Relaxed structures: C2/m NbAs2(20-1) on P63/mmc Mg(0001)

7 cells of NbAs2(20-1) on 19 of Mg(0001), with [172] along [7-810]; the film is strained by −0.2% and −0.5% in the plane and +0.3% along its normal. The learned potential PET-MAD placed the film on the substrate, for up to three pairs of terminations. DFT then relaxed up to 6 Å on each side of the interface, with the rest of the substrate held and the rest of the film rigid, and the same atoms of each slab alone.

The interface (84 As, 95 Mg and 42 Nb atoms), relaxed in r2SCAN+rVV10:
221
Lattice="-1.5709 -13.6042 0 10.9962 -8.1625 0 0 0 38.4" pbc="T T F"
Mg 6.284 -18.139 7.056
Mg 9.425 -18.139 7.056
Mg 1.571 -15.418 7.056
Mg 4.713 -15.418 7.056
Mg 7.855 -15.418 7.056
Mg 0 -12.697 7.056
Mg 3.142 -12.697 7.056
Mg 6.284 -12.697 7.056
Mg 9.425 -12.697 7.056
Mg 1.571 -9.976 7.056
Mg 4.713 -9.976 7.056
Mg 7.855 -9.976 7.056
Mg 0 -7.255 7.056
Mg 3.142 -7.255 7.056
Mg 6.284 -7.255 7.056
Mg 9.425 -7.255 7.056
Mg 1.571 -4.534 7.056
Mg 4.713 -4.534 7.056
Mg 0 -1.814 7.056
Mg 9.427 -19.954 9.673
Mg 4.714 -17.233 9.673
Mg 7.856 -17.233 9.673
Mg 0.001 -14.512 9.673
Mg 3.143 -14.512 9.673
Mg 6.285 -14.512 9.673
Mg 9.427 -14.512 9.673
Mg 1.572 -11.791 9.673
Mg 4.714 -11.791 9.673
Mg 7.856 -11.791 9.673
Mg 0.001 -9.07 9.673
Mg 3.143 -9.07 9.673
Mg 6.285 -9.071 9.673
Mg 9.427 -9.071 9.673
Mg 1.572 -6.35 9.673
Mg 4.714 -6.35 9.673
Mg 7.856 -6.35 9.673
Mg 0.001 -3.629 9.673
Mg 3.143 -3.629 9.673
Mg 6.283 -18.139 12.27
Mg 9.425 -18.139 12.27
Mg 1.571 -15.418 12.27
Mg 4.713 -15.418 12.27
Mg 7.854 -15.418 12.27
Mg 0 -12.697 12.27
Mg 3.142 -12.697 12.27
Mg 6.283 -12.697 12.27
Mg 9.425 -12.697 12.27
Mg 1.571 -9.976 12.27
Mg 4.713 -9.976 12.27
Mg 7.854 -9.976 12.27
Mg 0 -7.256 12.27
Mg 3.142 -7.256 12.27
Mg 6.283 -7.256 12.27
Mg 9.425 -7.256 12.27
Mg 1.571 -4.535 12.27
Mg 4.713 -4.535 12.27
Mg 0 -1.814 12.27
Mg -0.026 -14.553 14.8
Mg 9.442 -14.552 14.799
Mg 3.219 -14.478 14.797
Mg 6.337 -14.506 14.842
Mg 1.522 -11.802 14.818
Mg 7.859 -11.784 14.826
Mg 4.732 -11.745 14.828
Mg -0.014 -9.081 14.844
Mg 1.598 -6.322 14.812
Mg 0.003 -3.667 14.78
Mg 3.208 -3.6 14.798
Mg 9.386 -19.995 14.867
Mg 7.867 -17.265 14.877
Mg 4.751 -17.204 14.892
Mg 9.382 -9.087 14.855
Mg 3.102 -9.037 14.859
Mg 6.261 -9.045 14.895
Mg 7.843 -6.356 14.915
Mg 4.712 -6.305 14.895
Mg 1.642 -15.251 17.215
Mg 9.443 -12.825 17.276
Mg 6.282 -12.716 17.343
Mg 3.082 -12.576 17.266
Mg 0.1 -7.199 17.311
Mg 1.66 -4.345 17.259
Mg -0.116 -1.997 17.306
Mg 9.505 -18.285 17.418
Mg 8.036 -15.522 17.429
Mg 4.855 -15.316 17.438
Mg -0.094 -12.891 17.372
Mg 1.51 -10.044 17.408
Mg 4.53 -9.872 17.443
Mg 6.374 -18.172 17.517
Mg 7.74 -10.127 17.454
Mg 9.393 -7.464 17.494
Mg 6.197 -7.209 17.521
Mg 3.124 -7.134 17.471
Mg 4.8 -4.359 17.511
As 8.066 -19.251 19.445
As 3.614 -13.853 19.434
As 5.674 -11.118 19.428
As -0.939 -8.379 19.428
As 7.661 -8.37 19.443
As 1.093 -5.678 19.428
As 3.125 -2.964 19.429
As 4.968 -16.998 19.515
As 6.989 -14.255 19.483
As 0.524 -11.501 19.514
As 9.065 -11.511 19.485
As 2.553 -8.806 19.511
As 4.551 -6.108 19.525
As 0.09 -0.616 19.497
Nb 7.505 -16.745 20.283
Nb 1.048 -14.024 20.256
Nb 9.531 -14.026 20.252
Nb 3.076 -11.307 20.252
Nb 5.09 -8.591 20.288
Nb 7.083 -5.868 20.303
Nb 0.583 -3.146 20.26
Nb 3.296 -15.724 21.34
Nb 5.338 -13.002 21.334
Nb -1.182 -10.274 21.329
Nb 7.376 -10.28 21.328
Nb 0.823 -7.56 21.328
Nb 9.387 -7.555 21.329
Nb 2.841 -4.844 21.335
As -0.597 -12.788 21.935
As 7.912 -12.796 21.943
As 1.411 -10.081 21.926
As 9.949 -10.069 21.941
As 3.413 -7.37 21.937
As 5.874 -15.519 21.953
As 5.423 -4.644 21.95
As 7.223 -18.63 22.195
As 9.228 -15.903 22.179
As 2.744 -13.178 22.176
As 4.775 -10.468 22.182
As 6.792 -7.753 22.197
As 0.25 -5.022 22.172
As 2.28 -2.294 22.175
As 9.593 -18.27 24.062
As 3.082 -15.549 24.064
As 5.104 -12.829 24.064
As 7.125 -10.109 24.063
As 0.614 -7.388 24.061
As 9.146 -7.387 24.063
As 2.632 -4.667 24.061
As 6.436 -15.933 24.282
As -0.072 -13.212 24.282
As 8.455 -13.212 24.282
As 1.947 -10.491 24.282
As 10.475 -10.491 24.282
As 3.967 -7.771 24.282
As 5.987 -5.05 24.282
Nb 7 -18.46 24.887
Nb 9.02 -15.739 24.887
Nb 2.512 -13.018 24.887
Nb 4.532 -10.297 24.887
Nb 6.552 -7.577 24.887
Nb 0.044 -4.856 24.887
Nb 2.063 -2.135 24.887
Nb 9.274 -20.141 25.991
Nb 4.786 -14.699 25.991
Nb 6.806 -11.978 25.991
Nb 0.298 -9.258 25.991
Nb 8.825 -9.258 25.991
Nb 2.317 -6.537 25.991
Nb 4.337 -3.816 25.991
As 5.348 -17.229 26.595
As 7.367 -14.508 26.595
As 0.86 -11.787 26.595
As 9.387 -11.787 26.595
As 2.879 -9.066 26.595
As 4.899 -6.345 26.595
As 0.411 -0.903 26.595
As 8.701 -17.606 26.815
As 2.193 -14.885 26.815
As 4.213 -12.164 26.815
As 6.232 -9.443 26.815
As -0.276 -6.723 26.815
As 8.252 -6.723 26.815
As 1.744 -4.002 26.815
As 9.076 -19.987 28.698
As 4.588 -14.545 28.698
As 6.608 -11.824 28.698
As 0.1 -9.103 28.698
As 8.628 -9.103 28.698
As 2.12 -6.383 28.698
As 4.139 -3.662 28.698
As 5.898 -17.628 28.942
As 7.918 -14.907 28.942
As 1.41 -12.186 28.942
As 9.937 -12.186 28.942
As 3.429 -9.465 28.942
As 5.449 -6.744 28.942
As 0.961 -1.303 28.942
Nb 8.486 -17.437 29.52
Nb 1.978 -14.716 29.52
Nb 3.998 -11.996 29.52
Nb 6.018 -9.275 29.52
Nb -0.49 -6.554 29.52
Nb 8.037 -6.554 29.52
Nb 1.529 -3.833 29.52
Nb 4.263 -16.41 30.613
Nb 6.283 -13.689 30.613
Nb -0.225 -10.969 30.613
Nb 8.302 -10.969 30.613
Nb 1.794 -8.248 30.613
Nb 10.322 -8.248 30.613
Nb 3.814 -5.527 30.613
As 6.812 -16.188 31.219
As 0.304 -13.467 31.219
As 8.832 -13.467 31.219
As 2.324 -10.746 31.219
As 4.344 -8.025 31.219
As 6.363 -5.305 31.219
As -0.145 -2.584 31.219
As 8.236 -19.361 31.412
As 3.748 -13.919 31.412
As 5.768 -11.198 31.412
As -0.74 -8.477 31.412
As 7.787 -8.477 31.412
As 1.28 -5.756 31.412
As 3.299 -3.036 31.412

The strained slab of C2/m NbAs2(20-1) alone (84 As and 42 Nb atoms), relaxed in r2SCAN+rVV10:
126
Lattice="-1.5709 -13.6042 0 10.9962 -8.1625 0 0 0 25.6" pbc="T T F"
As 8.081 -19.263 6.809
As 3.593 -13.822 6.81
As 5.613 -11.101 6.81
As -0.895 -8.38 6.81
As 7.633 -8.38 6.81
As 1.125 -5.659 6.81
As 3.145 -2.938 6.81
As 4.995 -16.98 6.992
As 7.015 -14.259 6.992
As 0.507 -11.538 6.993
As 9.034 -11.538 6.994
As 2.526 -8.818 6.993
As 4.546 -6.097 6.993
As 0.058 -0.655 6.993
Nb 7.552 -16.759 7.627
Nb 1.044 -14.038 7.627
Nb 9.572 -14.038 7.627
Nb 3.064 -11.317 7.627
Nb 5.084 -8.597 7.627
Nb 7.103 -5.875 7.627
Nb 0.596 -3.155 7.627
Nb 9.8 -18.426 8.719
Nb 3.292 -15.706 8.719
Nb 5.312 -12.985 8.719
Nb 7.332 -10.264 8.719
Nb 0.824 -7.543 8.719
Nb 9.351 -7.543 8.719
Nb 2.843 -4.822 8.719
As 5.891 -15.521 9.247
As -0.617 -12.8 9.247
As 7.91 -12.8 9.247
As 1.402 -10.079 9.247
As 9.93 -10.079 9.247
As 3.422 -7.358 9.247
As 5.442 -4.637 9.247
As 7.217 -18.619 9.53
As 9.237 -15.898 9.53
As 2.729 -13.177 9.53
As 4.749 -10.457 9.53
As 6.769 -7.736 9.53
As 0.261 -5.015 9.53
As 2.281 -2.294 9.53
As 9.595 -18.271 11.432
As 3.087 -15.55 11.432
As 5.107 -12.829 11.432
As 7.127 -10.108 11.432
As 0.619 -7.387 11.432
As 9.146 -7.387 11.432
As 2.638 -4.666 11.432
As 6.436 -15.93 11.651
As -0.072 -13.209 11.651
As 8.456 -13.209 11.651
As 1.948 -10.488 11.651
As 10.476 -10.488 11.651
As 3.967 -7.767 11.651
As 5.987 -5.046 11.651
Nb 7.001 -18.457 12.256
Nb 9.021 -15.736 12.256
Nb 2.513 -13.015 12.256
Nb 4.532 -10.294 12.256
Nb 6.552 -7.573 12.256
Nb 0.044 -4.853 12.256
Nb 2.064 -2.132 12.256
Nb 9.274 -20.138 13.361
Nb 4.786 -14.696 13.361
Nb 6.806 -11.975 13.361
Nb 0.298 -9.254 13.361
Nb 8.826 -9.254 13.361
Nb 2.318 -6.534 13.361
Nb 4.337 -3.813 13.361
As 5.348 -17.225 13.964
As 7.368 -14.505 13.964
As 0.86 -11.784 13.964
As 9.387 -11.784 13.964
As 2.879 -9.063 13.964
As 4.899 -6.342 13.964
As 0.411 -0.9 13.964
As 8.701 -17.603 14.184
As 2.193 -14.882 14.184
As 4.213 -12.161 14.184
As 6.233 -9.44 14.184
As -0.275 -6.719 14.184
As 8.252 -6.719 14.184
As 1.744 -3.998 14.184
As 9.077 -19.984 16.068
As 4.589 -14.542 16.068
As 6.608 -11.821 16.068
As 0.1 -9.1 16.068
As 8.628 -9.1 16.068
As 2.12 -6.379 16.068
As 4.14 -3.659 16.068
As 5.898 -17.625 16.311
As 7.918 -14.904 16.311
As 1.41 -12.183 16.311
As 9.938 -12.183 16.311
As 3.43 -9.462 16.311
As 5.449 -6.741 16.311
As 0.961 -1.3 16.311
Nb 8.486 -17.434 16.889
Nb 1.978 -14.713 16.889
Nb 3.998 -11.992 16.889
Nb 6.018 -9.272 16.889
Nb -0.49 -6.551 16.889
Nb 8.038 -6.551 16.889
Nb 1.53 -3.83 16.889
Nb 4.263 -16.407 17.982
Nb 6.283 -13.686 17.982
Nb -0.225 -10.965 17.982
Nb 8.303 -10.965 17.982
Nb 1.795 -8.245 17.982
Nb 10.322 -8.245 17.982
Nb 3.814 -5.524 17.982
As 6.812 -16.185 18.589
As 0.305 -13.464 18.589
As 8.832 -13.464 18.589
As 2.324 -10.743 18.589
As 4.344 -8.022 18.589
As 6.364 -5.301 18.589
As -0.144 -2.581 18.589
As 8.237 -19.358 18.782
As 3.748 -13.916 18.782
As 5.768 -11.195 18.782
As -0.74 -8.474 18.782
As 7.788 -8.474 18.782
As 1.28 -5.753 18.782
As 3.299 -3.032 18.782
